Relaxed structures from a DFT study of the gas-phase ligand exchange Ti(N(CH3)2)4 + AlCl3 → Ti(N(CH3)2)3Cl + Al(N(CH3)2)Cl2

They can include metastable forms and fragments. Learned potentials proposed many of the starting structures.

A free molecule (8 C, 24 H, 4 N and 1 Ti atoms, singlet), relaxed in ωB97X-D3(BJ):
37
pbc="F F F"
Ti -0.001 -0.001 0
C 2.764 -0.758 0.144
H 3.277 -1.478 -0.524
H 2.756 0.221 -0.363
H 3.385 -0.655 1.057
N 1.413 -1.181 0.455
C 1.355 -2.446 1.15
H 0.311 -2.715 1.369
H 1.801 -3.264 0.551
H 1.903 -2.41 2.113
C -1.518 0.518 -2.379
H -2.142 -0.241 -2.891
H -1.329 1.335 -3.103
H -2.117 0.937 -1.553
N -0.283 -0.049 -1.874
C 0.538 -0.643 -2.905
H 0.006 -1.462 -3.43
H 1.455 -1.065 -2.468
H 0.834 0.1 -3.672
C 1.019 1.946 1.843
H 1.071 0.982 2.376
H 0.412 2.638 2.46
H 2.047 2.357 1.798
N 0.452 1.765 0.521
C 0.383 2.988 -0.245
H -0.245 3.751 0.256
H -0.046 2.794 -1.239
H 1.386 3.436 -0.392
C -2.269 -1.711 0.398
H -1.715 -2.151 -0.449
H -2.365 -2.494 1.176
H -3.29 -1.472 0.04
N -1.583 -0.537 0.898
C -2.272 0.107 1.993
H -3.289 0.438 1.699
H -1.715 0.994 2.328
H -2.387 -0.573 2.861

A free molecule (6 C, 1 Cl, 18 H, 3 N and 1 Ti atoms, singlet), relaxed in ωB97X-D3(BJ):
29
pbc="F F F"
Ti -0.372 -0.244 0.581
C 0.309 2.132 1.852
H 1.226 2.728 1.685
H 0.566 1.305 2.536
H -0.429 2.77 2.373
N -0.222 1.613 0.603
C -0.598 2.631 -0.352
H -0.996 2.164 -1.264
H 0.272 3.253 -0.637
H -1.37 3.308 0.061
C -2.613 -0.338 -1.061
H -2.823 0.322 -1.924
H -3.274 -1.222 -1.132
H -2.897 0.208 -0.145
N -1.212 -0.721 -1.013
C -0.757 -1.454 -2.173
H -0.87 -0.853 -3.096
H 0.306 -1.711 -2.063
H -1.331 -2.39 -2.312
C 2.657 -0.322 0.493
H 3.237 -0.665 -0.385
H 3.251 -0.559 1.397
H 2.55 0.77 0.423
N 1.355 -0.946 0.536
C 1.39 -2.395 0.635
H 0.366 -2.806 0.673
H 1.908 -2.727 1.554
H 1.902 -2.849 -0.235
Cl -1.529 -1.004 2.388

The products' complex (1 Al, 8 C, 3 Cl, 24 H, 4 N and 1 Ti atoms, singlet), relaxed in ωB97X-D3(BJ):
41
pbc="F F F"
Ti 0.37 -0.5 0.011
C 0.542 -1.182 2.934
H 0.832 -0.512 3.766
H -0.549 -1.163 2.84
H 0.845 -2.208 3.219
N 1.185 -0.781 1.695
C 2.632 -0.827 1.844
H 3.144 -0.524 0.923
H 2.974 -0.175 2.669
H 2.956 -1.86 2.069
C -1.857 0.405 -2.105
H -2.393 -0.554 -2.018
H -2.206 0.911 -3.022
H -2.156 1.035 -1.256
N -0.403 0.192 -2.132
C -0.079 -0.631 -3.307
H -0.508 -1.643 -3.205
H 1.005 -0.733 -3.422
H -0.488 -0.178 -4.228
C 2.11 2.013 0.455
H 2.916 1.477 -0.06
H 2.186 1.836 1.539
H 2.246 3.091 0.263
N 0.798 1.571 -0.045
C -0.256 2.229 0.745
H -0.207 1.902 1.798
H -1.252 2 0.342
H -0.143 3.325 0.709
C -1.61 -2.444 -0.058
H -0.765 -2.823 -0.654
H -1.777 -3.149 0.776
H -2.508 -2.45 -0.702
N -1.329 -1.105 0.441
C -2.417 -0.533 1.199
H -3.298 -0.346 0.557
H -2.119 0.419 1.66
H -2.734 -1.213 2.011
Al 0.571 1.766 -1.936
Cl 1.8 -1.867 -1.097
Cl -0.529 3.541 -2.341
Cl 2.468 1.689 -2.875

The reactants' complex (1 Al, 8 C, 3 Cl, 24 H, 4 N and 1 Ti atoms, singlet), relaxed in ωB97X-D3(BJ):
41
pbc="F F F"
Ti 0.005 -0.033 0.279
C 2.668 -0.808 0.844
H 3.296 -1.487 0.246
H 2.76 0.192 0.394
H 3.072 -0.762 1.873
N 1.281 -1.257 0.855
C 1.137 -2.586 1.415
H 0.079 -2.869 1.49
H 1.659 -3.337 0.793
H 1.571 -2.631 2.43
C -0.959 1.226 -2.188
H -1.923 1.022 -1.691
H -1.126 1.25 -3.276
H -0.595 2.218 -1.887
N 0.041 0.19 -1.836
C -0.348 -1.083 -2.488
H -1.403 -1.317 -2.283
H 0.29 -1.901 -2.126
H -0.224 -1.013 -3.582
C -0.692 2.68 0.875
H -1.513 2.357 0.217
H -0.137 3.485 0.359
H -1.152 3.105 1.787
N 0.184 1.57 1.209
C 1.214 1.952 2.157
H 1.898 2.701 1.717
H 1.804 1.08 2.463
H 0.76 2.389 3.065
C -2.08 -2.04 0.231
H -1.262 -2.527 -0.319
H -2.334 -2.686 1.092
H -2.963 -2.01 -0.436
N -1.702 -0.708 0.672
C -2.747 -0.085 1.465
H -3.672 0.053 0.874
H -2.421 0.894 1.838
H -3.002 -0.711 2.34
Al 1.742 0.735 -2.548
Cl 3.019 -0.964 -2.516
Cl 1.394 1.398 -4.538
Cl 2.377 2.32 -1.265
